Relaxed crystal structures

Hf7Sn8GeO32 (Fmmm), relaxed in r2SCANh:
{"group": "Fmmm", "cell": {"a": 12.711, "b": 13.444, "c": 13.53}, "sites": [["Hf", "4a", 0, 0, 0], ["Hf", "8c", 0, 0.25, 0.25], ["Hf", "8f", 0.25, 0.25, 0.25], ["Hf", "8g", 0.2521, 0, 0], ["Sn", "16n", 0.1244, 0, 0.2549], ["Sn", "16o", 0.1238, 0.2524, 0], ["Ge", "4b", 0, 0, 0.5], ["O", "8i", 0, 0, 0.1568], ["O", "8i", 0, 0, 0.3565], ["O", "16j", 0.25, 0.25, 0.096], ["O", "16m", 0, 0.2474, 0.0972], ["O", "16n", 0.2478, 0, 0.1532], ["O", "16o", 0.1148, 0.4066, 0], ["O", "16o", 0.1263, 0.0984, 0], ["O", "32p", 0.1251, 0.1518, 0.2524]]}

Hf8Sn7O32N (Fmmm), relaxed in r2SCANh:
{"group": "Fmmm", "cell": {"a": 12.718, "b": 13.443, "c": 13.579}, "sites": [["Hf", "16n", 0.124, 0, 0.251], ["Hf", "16o", 0.1243, 0.2552, 0], ["Sn", "4a", 0, 0, 0], ["Sn", "8c", 0, 0.25, 0.25], ["Sn", "8f", 0.25, 0.25, 0.25], ["Sn", "8g", 0.2531, 0, 0], ["N", "4b", 0, 0, 0.5], ["O", "8h", 0, 0.1549, 0], ["O", "8h", 0, 0.3568, 0], ["O", "16k", 0.25, 0.098, 0.25], ["O", "16m", 0, 0.0985, 0.2477], ["O", "16n", 0.1193, 0, 0.4057], ["O", "16n", 0.1258, 0, 0.097], ["O", "16o", 0.2473, 0.1521, 0], ["O", "32p", 0.1249, 0.2481, 0.3468]]}

Hf8Sn7GeO32 (Fmmm), relaxed in r2SCANh:
{"group": "Fmmm", "cell": {"a": 12.705, "b": 13.452, "c": 13.567}, "sites": [["Hf", "16n", 0.1242, 0, 0.2513], ["Hf", "16o", 0.1242, 0.2537, 0], ["Sn", "4a", 0, 0, 0], ["Sn", "8c", 0, 0.25, 0.25], ["Sn", "8f", 0.25, 0.25, 0.25], ["Sn", "8g", 0.2532, 0, 0], ["Ge", "4b", 0, 0, 0.5], ["O", "8h", 0, 0.1542, 0], ["O", "8h", 0, 0.3562, 0], ["O", "16k", 0.25, 0.0978, 0.25], ["O", "16m", 0, 0.0985, 0.2476], ["O", "16n", 0.1152, 0, 0.4068], ["O", "16n", 0.1261, 0, 0.097], ["O", "16o", 0.2483, 0.1518, 0], ["O", "32p", 0.1251, 0.2482, 0.3468]]}

Hf8Sn7O28(CO4) (Fmmm), relaxed in r2SCANh:
{"group": "Fmmm", "cell": {"a": 12.539, "b": 13.501, "c": 13.644}, "sites": [["Hf", "16n", 0.1232, 0, 0.2496], ["Hf", "16o", 0.1231, 0.2494, 0], ["Sn", "4a", 0, 0, 0], ["Sn", "8c", 0, 0.25, 0.25], ["Sn", "8f", 0.25, 0.25, 0.25], ["Sn", "8g", 0.2639, 0, 0], ["C", "4b", 0, 0, 0.5], ["O", "8i", 0, 0, 0.1468], ["O", "8i", 0, 0, 0.3382], ["O", "16j", 0.25, 0.25, 0.097], ["O", "16m", 0, 0.2452, 0.0988], ["O", "16n", 0.2455, 0, 0.3513], ["O", "16o", 0.0902, 0.4176, 0], ["O", "16o", 0.1311, 0.0978, 0], ["O", "32p", 0.1257, 0.1537, 0.2499]]}

Hf7TiSn8O32 (Fmmm), relaxed in r2SCANh:
{"group": "Fmmm", "cell": {"a": 12.711, "b": 13.484, "c": 13.575}, "sites": [["Hf", "4a", 0, 0, 0], ["Hf", "8c", 0, 0.25, 0.25], ["Hf", "8f", 0.25, 0.25, 0.25], ["Hf", "8g", 0.2529, 0, 0], ["Ti", "4b", 0, 0, 0.5], ["Sn", "16n", 0.1245, 0, 0.2527], ["Sn", "16o", 0.1243, 0.2508, 0], ["O", "8i", 0, 0, 0.155], ["O", "8i", 0, 0, 0.3524], ["O", "16j", 0.25, 0.25, 0.0963], ["O", "16m", 0, 0.2479, 0.097], ["O", "16n", 0.2491, 0, 0.1531], ["O", "16o", 0.1176, 0.4046, 0], ["O", "16o", 0.1263, 0.098, 0], ["O", "32p", 0.1251, 0.1518, 0.2514]]}

Hf7Sn8SiO32 (Fmmm), relaxed in r2SCANh:
{"group": "Fmmm", "cell": {"a": 12.662, "b": 13.403, "c": 13.497}, "sites": [["Hf", "4a", 0, 0, 0], ["Hf", "8c", 0, 0.25, 0.25], ["Hf", "8f", 0.25, 0.25, 0.25], ["Hf", "8g", 0.2538, 0, 0], ["Sn", "16n", 0.1239, 0, 0.2571], ["Sn", "16o", 0.1233, 0.2537, 0], ["Si", "4b", 0, 0, 0.5], ["O", "8i", 0, 0, 0.1581], ["O", "8i", 0, 0, 0.3614], ["O", "16j", 0.25, 0.25, 0.0958], ["O", "16m", 0, 0.2466, 0.0974], ["O", "16n", 0.247, 0, 0.1531], ["O", "16o", 0.1088, 0.4095, 0], ["O", "16o", 0.1271, 0.0986, 0], ["O", "32p", 0.1251, 0.1517, 0.2535]]}
